Relaxed structures: HfOs on amorphous SiO2

The learned potential PET-MAD made the oxide and the electrode by melting and quenching. DFT then relaxed the atoms toward forces of 0.1 eV/Å.

A periodic stack of oxide and electrode (Hf33O68Os33Si34), relaxed in r2SCAN:
168
Lattice="10.5 0 0 0 10.5 0 0 0 24.8289" pbc="T T T"
Si 4.165 5.868 0.31
Si 6.99 4.67 0.437
O 3.246 4.522 0.461
O 5.717 9.584 0.558
O 9.5 2.833 0.701
O 5.678 5.535 0.691
O 8.222 10.145 0.741
Si 4.311 10.43 0.686
Si 0.569 7.005 0.887
O 3.1 9.397 0.886
O 9.453 7.077 1.009
O 0.893 5.429 1.056
O 3.668 6.92 1.415
Si 2.023 4.383 1.527
O 1.357 2.895 1.651
O 7.976 4.866 1.721
O 4.203 0.974 1.916
O 1.322 7.867 2.044
Si 2.899 8.22 1.959
Si 10.333 2.414 2.05
O 10.091 0.796 2.187
Si 8.631 6.278 2.16
Si 8.607 0.134 2.251
O 7.37 7.19 2.618
O 7.558 1.243 2.813
O 5.543 2.954 3.003
O 2.574 4.769 3.006
Si 4.366 1.835 3.254
O 3.538 8.746 3.348
O 8.544 9.414 3.327
O 9.844 3.055 3.444
O 9.686 6.221 3.395
Si 7.532 8.253 3.809
Si 6.64 2.054 3.864
O 3.034 2.394 3.952
O 6.094 8.808 4.242
O 5.328 1.04 4.395
Si 2.517 3.904 4.369
Si 4.55 8.315 4.53
O 4.531 6.698 4.572
Si 9.466 6.28 5.004
O 7.293 2.744 5.099
Si 10.023 3.286 5.129
O 1.079 3.933 5.051
O 8.173 7.422 5.121
O 8.996 4.739 5.331
O 3.518 4.529 5.498
Si 4.747 5.678 5.842
O 4.148 9.039 5.917
O 0.122 6.764 5.96
Hf 5.002 0.448 6.685
Hf 7.293 4.072 6.715
Hf 7.342 7.692 7.241
Os 2.221 1.714 7.607
Hf 3.16 4.258 7.814
Os 5.454 5.829 7.915
Hf 0.029 6.679 8.025
Hf 4.195 8.244 7.971
Hf 10.034 2.426 8.096
Os 4.976 2.344 8.505
Os 6.366 9.83 8.629
Hf 0.757 10.287 8.707
Os 7.402 2.695 8.878
Os 8.105 5.596 8.859
Os 3.631 0.102 9.1
Os 8.94 8.573 9.099
Os 8.556 0.515 9.625
Os 1.755 8.114 9.689
Os 1.552 5.314 9.848
Os 3.928 6.364 9.989
Hf 2.21 2.474 10.062
Os 9.858 4.139 10.059
Hf 6.704 7.562 10.295
Hf 5.7 4.307 10.394
Hf 5.562 0.84 10.805
Os 9.821 6.684 10.804
Os 4.214 8.679 10.9
Os 10.46 1.526 11.189
Os 2.265 0.013 11.302
Hf 10.288 9.229 11.465
Hf 8.014 2.77 11.646
Os 3.18 4.519 11.718
Os 7.761 5.491 11.792
Os 8.15 0.153 12.24
Hf 1.958 7.017 12.181
Hf 0.441 3.958 12.476
Os 6.052 9.216 12.66
Hf 5.227 6.431 12.853
Hf 3.358 2.116 13.076
Os 5.52 3.648 13.129
Hf 8.204 7.744 13.27
Hf 3.378 9.444 13.455
Hf 0.737 0.772 13.735
Hf 6.396 1.225 14.047
Os 9.032 2.005 13.98
Os 0.558 8.779 14.089
Hf 7.798 4.525 14.353
Hf 2.815 4.73 14.459
Hf 0.126 6.305 14.539
Os 8.21 9.931 15.093
Os 2.79 7.2 15.19
Hf 5.6 8.703 15.318
Os 0.206 3.563 15.402
Os 4.113 0.505 15.522
Os 5.186 5.811 15.51
Os 2.19 2.071 15.555
Os 7.48 6.873 15.66
Hf 5.07 3.196 15.823
Hf 1.934 9.479 16.237
Os 7.78 2.926 16.4
Hf 9.823 1.239 16.549
Os 9.527 5.354 16.648
Hf 9.392 8.258 16.804
Hf 6.689 0.631 16.964
Hf 1.506 6.049 17.236
Hf 6.944 5.215 17.633
O 7.563 0.286 18.729
O 9.93 1.271 19.1
O 2.313 1.375 19.381
Si 7.984 8.117 19.418
O 7.275 6.526 19.481
O 1.916 5.623 19.631
O 5.116 2.066 19.719
Si 8.395 1.058 19.814
Si 0.789 1.641 19.941
O 7.745 2.507 20.143
O 6.063 4.51 20.164
Si 3.612 1.824 20.294
O 0.66 3.242 20.268
O 6.744 8.9 20.399
Si 6.246 2.928 20.538
Si 1.87 4.225 20.635
O 3.201 3.331 20.785
Si 6.886 5.754 20.864
O 8.913 8.192 20.885
Si 2.097 6.546 21.067
O 3.618 7.03 21.099
O 8.396 0.273 21.248
O 0.645 0.765 21.26
O 3.819 0.75 21.471
O 8.218 5.128 21.534
O 1.142 7.718 21.573
Si 7.848 9.253 21.566
O 1.796 5.188 21.945
O 6.03 6.645 21.912
O 6.035 2.817 22.154
Si 4.613 7.323 22.349
O 4.515 8.93 22.634
Si 0.662 0.226 22.765
Si 3.659 10.318 22.768
Si 0.237 7.898 22.924
Si 8.978 5.329 22.957
O 9.595 6.79 22.976
O 10.191 9.439 22.998
O 2.095 10.033 22.992
O 8.437 2.401 23.137
O 7.443 9.053 23.163
O 10.117 4.21 23.319
Si 6.868 2.341 23.462
O 0.353 1.529 23.687
O 4.098 6.518 23.656
O 6.578 0.815 23.759
Si 9.787 2.734 23.937
O 7.789 5.301 24.029
O 4.059 0.658 24.096
O 1.079 7.584 24.289
Si 7.033 9.958 24.471
O 6.548 3.18 24.815

A periodic stack of oxide and electrode (Hf33O68Os33Si34), relaxed in r2SCAN:
168
Lattice="10.5 0 0 0 10.5 0 0 0 26.7403" pbc="T T T"
O 2.744 6.972 0.054
O 7.32 7.182 0.253
Si 3.726 8.113 0.633
O 5.689 5.029 0.681
O 6.873 2.758 1.009
Si 5.389 3.46 0.953
O 9.587 3.58 1.04
Si 6.264 6.439 1.232
O 7.631 9.61 1.233
Si 0.494 4.391 1.251
O 4.995 7.437 1.395
O 1.754 3.429 1.577
O 2.915 9.011 1.694
Si 8.335 2.814 1.753
O 8.821 1.301 2.061
O 2.776 1.121 2.191
O 4.419 3.271 2.266
Si 2.887 2.708 2.471
O 0.306 5.446 2.496
Si 8.214 10.372 2.522
O 7.085 6.11 2.612
Si 2.695 10.131 2.816
O 8.042 3.615 3.127
O 9.274 9.369 3.205
O 1.282 9.856 3.538
O 7.085 0.218 3.656
Si 7.659 5.06 3.71
O 3.875 10.015 3.923
O 2.53 3.019 4.017
Si 0.091 5.897 4.042
Si 0.025 9.103 4.197
O 0.324 7.491 4.285
O 9.017 5.609 4.436
O 4.54 6.744 4.396
O 6.409 4.767 4.73
O 1.169 5.061 4.981
O 6.364 8.66 5.074
Si 6.693 10.255 5.145
Si 2.3 3.918 5.317
Si 5.085 5.465 5.283
Si 5.069 7.825 5.522
Si 3.858 10.312 5.523
O 3.836 4.537 5.737
O 10.171 9.714 5.653
O 5.355 0.513 5.764
O 2.575 0.624 5.924
O 3.963 8.792 6.17
O 7.744 0.058 6.317
O 9.595 1.798 6.503
O 5.569 6.547 6.49
O 2.079 3.033 6.64
Si 9.376 0.223 6.697
Si 2.093 1.329 7.41
Hf 9.318 3.438 7.694
Hf 6.115 1.295 8.071
Hf 3.85 3.618 8.104
O 9.502 10.108 8.193
Hf 6.841 6.117 8.284
Hf 0.595 7.033 8.376
Os 7.1 3.627 8.993
Os 3.629 1.139 9.143
Os 1.201 4.641 9.096
Hf 0.615 0.533 9.525
Os 9.032 5.938 9.665
Hf 3.314 9.005 9.71
Hf 8.598 8.877 9.794
Os 5.009 5.198 9.864
Os 6.018 10.044 9.923
Os 2.854 6.201 9.986
Os 9.849 3.222 10.157
Os 0.59 8.22 10.579
Hf 2.473 2.831 10.722
Hf 7.774 1.547 10.929
Os 5.341 2.608 10.882
Hf 5.908 7.458 11.052
Os 7.155 4.784 11.337
Hf 0.69 5.487 11.575
Os 2.115 0.053 11.796
Os 8.674 6.926 12.01
Hf 4.841 0.15 12.127
Os 3.01 7.904 12.065
Os 7.564 9.37 12.319
Hf 0.191 2.023 12.379
Hf 4.203 4.816 12.372
Os 8.916 4.064 12.955
Hf 10.384 9.239 12.955
Os 3.244 2.187 13.252
Os 8.51 0.909 13.541
Hf 6.404 2.772 13.524
Os 5.043 8.035 13.6
Os 1.512 4.084 13.824
Hf 6.732 5.964 13.98
Hf 10.13 6.228 14.254
Hf 2.782 6.468 14.506
Hf 3.12 9.726 14.582
Os 1.113 0.94 14.69
Os 8.237 8.048 14.76
Hf 6.422 10.107 14.802
Os 4.421 4.21 14.984
Os 4.561 1.437 15.223
Hf 9.725 3.013 15.197
Os 0.805 8.408 15.354
Hf 9.431 10.295 15.869
Os 8.369 5.22 16.022
Os 5.082 7.895 16.096
Hf 2.158 2.961 16.292
Os 6.244 4.272 16.611
Os 1.047 5.495 16.589
Hf 7.252 1.697 17.026
Os 2.695 8.006 17.016
Hf 9.634 7.503 17.229
Os 7.337 9.339 17.284
Os 10.229 1.707 17.447
Os 4.669 2.481 17.424
Hf 3.803 5.489 17.391
Hf 4.809 10.177 17.54
Hf 6.799 6.703 17.736
Hf 1.695 10.358 17.684
Hf 9.695 4.266 18.044
Si 1.703 6.696 18.656
Hf 9.026 10.397 19.014
O 8.851 6.214 19.067
O 2.393 0.143 19.597
O 0.69 7.05 20.025
O 0.971 2.214 20.33
O 10.382 4.599 20.304
Si 9.856 6.195 20.338
Si 1.958 1.008 20.863
O 9.383 9.782 20.915
Si 0.353 3.359 21.264
O 3.138 1.845 21.672
O 9.073 6.437 21.714
O 1.121 0.177 22.008
O 9.514 2.885 21.963
Si 10.136 10.06 22.299
O 1.423 3.689 22.443
O 3.878 6.985 22.365
O 6.683 7.419 22.444
O 7.077 2.31 22.487
O 3.884 4.369 22.629
Si 2.908 3.064 22.72
Si 7.92 6.429 22.846
Si 8.631 2.046 22.996
O 7.25 4.98 23.062
Si 5.224 7.548 23.141
O 9.225 0.595 23.199
O 10.246 8.82 23.339
Si 3.751 5.749 23.473
Si 6.995 3.503 23.631
O 4.982 9.053 23.653
O 3.169 2.492 24.23
O 8.653 6.915 24.202
O 5.061 6.356 24.3
O 8.376 2.944 24.365
O 5.663 3.376 24.492
O 2.519 5.617 24.516
Si 9.812 7.973 24.636
O 5.054 0.805 24.993
Si 4.558 2.328 25.043
Si 5.217 9.717 25.108
O 0.654 7.282 25.171
O 6.714 9.346 25.551
Si 1.71 6.251 25.781
O 9.19 8.771 25.922
O 4.185 9.093 26.178
O 4.428 2.783 26.585
O 0.874 5.148 26.622
Si 7.732 8.717 26.622

A periodic stack of oxide and electrode (Hf33O68Os33Si34), relaxed in r2SCAN:
168
Lattice="10.5 0 0 0 10.5 0 0 0 27.3839" pbc="T T T"
O 5.036 1.552 0.332
Si 9.249 7.48 1.082
O 2.931 0.363 1.224
Si 6.326 8.809 1.233
O 7.796 8.162 1.327
O 10.314 8.533 1.65
Si 5.508 1.295 1.853
O 9.618 6.088 1.852
O 6.198 10.327 1.894
O 5.426 7.769 2.085
O 0.777 0.284 2.34
O 6.179 2.659 2.519
Si 2.322 0.736 2.732
O 1.731 5.81 2.687
Si 10.347 9.604 2.837
O 4.186 1.586 2.91
O 3.884 4.282 2.968
Si 0.145 5.574 3.012
O 10.441 3.997 3.267
O 8.84 10.096 3.269
Si 4.827 3.062 3.415
O 1.792 2.121 3.504
Si 5.395 7.296 3.607
Si 2.949 5.43 3.7
O 2.898 10.142 3.835
O 3.942 6.692 3.911
O 6.557 6.25 4.126
Si 0.415 2.732 4.166
O 0.494 8.991 4.189
O 9.551 1.855 4.266
O 10.327 6.368 4.378
Si 8.7 0.532 4.597
O 5.691 8.591 4.556
O 7.125 0.792 4.962
O 5.085 3.248 4.982
O 2.356 5.019 5.14
Si 3.157 10.137 5.425
O 4.381 0.72 5.687
O 0.793 3.079 5.706
Si 7.042 6.138 5.682
Si 0.342 9.418 5.746
O 9.459 10.267 5.83
Si 10.087 6.599 5.946
Si 5.961 0.777 6.103
O 6.99 4.594 6.147
O 8.471 6.739 6.052
Si 5.294 8.47 6.13
O 3.707 8.754 6.121
O 1.675 10.335 6.142
Si 5.685 3.646 6.444
Si 1.586 4.325 6.48
O 0.274 7.978 6.5
O 5.943 7.035 6.611
O 0.194 5.364 6.822
O 6.091 9.76 6.835
O 6.212 2.151 6.986
O 4.767 4.523 7.408
Hf 1.361 1.523 8.609
Os 9.442 0.066 8.819
Hf 3.107 4.342 8.94
Hf 5.791 5.911 8.891
Hf 6.96 9.557 8.865
Hf 7.64 2.173 9.135
Hf 10.21 4.92 9.19
Hf 0.64 8.442 9.583
Os 8.438 7.559 9.693
Os 3.573 1.986 10.017
Os 3.715 7.031 10.048
Os 9.966 2.542 10.268
Os 5.63 3.377 10.347
Hf 3.621 9.754 10.346
Os 7.871 5.015 10.417
Os 1.498 6.059 10.676
Os 6.103 0.556 10.826
Os 1.178 0.423 10.874
Hf 8.793 10.355 11.156
Hf 6.397 7.908 11.388
Hf 1.788 3.263 11.552
Os 4.901 5.344 11.672
Os 7.836 2.603 11.905
Hf 9.4 7.171 12.056
Os 1.25 8.543 12.249
Os 9.874 4.396 12.273
Hf 5.172 2.46 12.754
Hf 3.639 7.596 12.759
Os 5.136 9.902 12.812
Os 10.194 1.728 12.935
Hf 7.193 5.275 13.023
Hf 2.643 0.285 13.323
Os 1.278 5.969 13.262
Os 3.415 4.748 13.557
Os 10.029 9.617 13.593
Hf 7.551 0.211 13.839
Os 7.499 7.951 13.92
Os 0.706 3.596 14.435
Hf 8.379 2.971 14.604
Os 5.187 6.394 14.558
Os 5.133 1.134 15.047
Hf 9.752 5.92 15.062
Hf 1.432 8.457 15.08
Hf 2.959 2.654 15.409
Hf 4.996 8.968 15.431
Hf 0.098 0.958 15.598
Hf 5.649 4.015 15.642
Hf 2.487 5.616 15.986
Hf 8.922 8.815 16.182
Os 2.738 0.089 16.38
Os 7.238 6.703 16.369
Os 7.367 0.552 16.49
Os 10.45 3.78 17.018
Os 4.744 6.576 17.199
Os 8.065 2.965 17.273
Os 0.561 6.959 17.344
Hf 4.963 1.487 17.588
Os 3.685 3.914 17.847
Os 0.599 9.688 17.758
Hf 2.971 8.316 17.905
Os 6.253 4.444 18.012
Hf 1.746 1.953 18.14
Hf 8.864 5.71 18.126
Hf 6.448 8.494 18.148
Hf 8.942 0.581 18.488
Hf 1.615 5.146 18.872
O 7.661 9.853 19.707
Si 0.205 9.056 19.966
O 6.743 7.65 20.465
O 9.43 8.137 20.685
O 1.593 8.48 20.766
Si 7.953 8.776 20.87
O 10.369 10.47 20.928
O 2.54 6.016 21.17
O 5.142 5.52 21.252
O 4.196 8.001 21.347
Si 5.556 7.086 21.457
Si 2.615 7.634 21.623
O 0.914 2.15 21.945
Si 3.723 5.113 21.935
O 3.169 3.6 21.952
Si 0.325 0.661 22.283
O 7.627 9.249 22.398
Si 1.854 3.152 22.804
O 6.148 7.239 22.965
O 2.356 7.685 23.231
O 1.037 4.492 23.269
O 1.375 10.32 23.263
O 9.674 0.623 23.49
O 3.882 5.647 23.477
Si 6.963 8.457 23.657
O 2.317 2.408 24.16
Si 3.13 6.794 24.36
Si 0.265 10.368 24.491
O 8.091 7.845 24.633
O 5.941 9.359 24.554
O 10.092 6.137 24.728
Si 0.82 5.079 24.783
O 10.415 8.907 25.09
O 2.083 5.977 25.289
Si 9.521 7.55 25.309
O 4.038 7.733 25.318
O 0.657 0.948 25.65
Si 1.546 2.321 25.586
O 0.711 3.733 25.732
Si 4.891 9.049 25.763
O 3.874 10.279 26.122
O 2.689 2.148 26.705
O 9.385 7.281 26.887
O 5.77 8.798 27.107
Si 3.595 0.928 27.249
